Relaxed crystal structures

Co28Al14Si28C (P3), no spin, relaxed in r2SCAN:
{"group": "P3", "cell": {"a": 10.321, "c": 9.191}, "sites": [["C", "1a", 0, 0, 0.897], ["Al", "1a", 0, 0, 0.1213], ["Al", "1a", 0, 0, 0.5021], ["Al", "3d", 0.284, 0.8591, -0.0007], ["Al", "3d", 0.2848, 0.8565, 0.5], ["Al", "3d", 0.7197, 0.1431, -0.0006], ["Al", "3d", 0.7134, 0.1426, 0.5021], ["Co", "3d", 0.194, 0.2429, 0.0893], ["Co", "3d", 0.1914, 0.2394, 0.5806], ["Co", "3d", 0.4762, 0.0953, 0.0765], ["Co", "3d", 0.4742, 0.0952, 0.5848], ["Co", "1b", "1/3", "2/3", 0.0797], ["Co", "1b", "1/3", "2/3", 0.5817], ["Si", "3d", 0.1931, 0.2409, 0.3303], ["Si", "3d", 0.1989, 0.2488, 0.8225], ["Si", "3d", 0.4797, 0.0955, 0.3275], ["Si", "3d", 0.4868, 0.0972, 0.8255], ["Si", "1b", "1/3", "2/3", 0.3259], ["Si", "1b", "1/3", "2/3", 0.8267], ["Co", "3d", 0.8087, 0.7604, 0.4202], ["Co", "3d", 0.8431, 0.8042, 0.9219], ["Co", "3d", 0.5215, 0.9053, 0.42], ["Co", "3d", 0.5236, 0.9057, 0.919], ["Co", "1c", "2/3", "1/3", 0.4186], ["Co", "1c", "2/3", "1/3", 0.9195], ["Si", "3d", 0.7945, 0.744, 0.1774], ["Si", "3d", 0.809, 0.7611, 0.6746], ["Si", "3d", 0.5226, 0.9029, 0.1748], ["Si", "3d", 0.521, 0.9024, 0.6729], ["Si", "1c", "2/3", "1/3", 0.1731], ["Si", "1c", "2/3", "1/3", 0.673]]}

Co28Al14Si28S (P3), no spin, relaxed in r2SCAN:
{"group": "P3", "cell": {"a": 10.334, "c": 9.192}, "sites": [["S", "1a", 0, 0, 0.952], ["Al", "1a", 0, 0, 0.2462], ["Al", "1a", 0, 0, 0.5318], ["Al", "3d", 0.2807, 0.8561, 0], ["Al", "3d", 0.2844, 0.8573, 0.5001], ["Al", "3d", 0.7169, 0.1414, -0.0009], ["Al", "3d", 0.7151, 0.1436, 0.5022], ["Co", "3d", 0.1732, 0.2159, 0.0864], ["Co", "3d", 0.193, 0.2409, 0.5827], ["Co", "3d", 0.4771, 0.0945, 0.0783], ["Co", "3d", 0.4747, 0.0947, 0.5815], ["Co", "1b", "1/3", "2/3", 0.0808], ["Co", "1b", "1/3", "2/3", 0.5803], ["Si", "3d", 0.2033, 0.2532, 0.3306], ["Si", "3d", 0.2049, 0.2558, 0.8224], ["Si", "3d", 0.4799, 0.0971, 0.3276], ["Si", "3d", 0.4796, 0.0971, 0.8257], ["Si", "1b", "1/3", "2/3", 0.3264], ["Si", "1b", "1/3", "2/3", 0.8263], ["Co", "3d", 0.816, 0.7699, 0.4172], ["Co", "3d", 0.8219, 0.7779, 0.918], ["Co", "3d", 0.5217, 0.9058, 0.418], ["Co", "3d", 0.5213, 0.9052, 0.9205], ["Co", "1c", "2/3", "1/3", 0.4182], ["Co", "1c", "2/3", "1/3", 0.9194], ["Si", "3d", 0.7922, 0.7407, 0.1757], ["Si", "3d", 0.8058, 0.7576, 0.6732], ["Si", "3d", 0.5195, 0.9028, 0.1728], ["Si", "3d", 0.5182, 0.903, 0.6729], ["Si", "1c", "2/3", "1/3", 0.1724], ["Si", "1c", "2/3", "1/3", 0.6736]]}

Co2AlSi2 (P-3m1), relaxed in LDA:
{"group": "P-3m1", "cell": {"a": 3.861, "c": 4.548}, "sites": [["Co", "2d", "1/3", "2/3", 0.1617], ["Al", "1a", 0, 0, 0], ["Si", "2d", "1/3", "2/3", 0.6525]]}
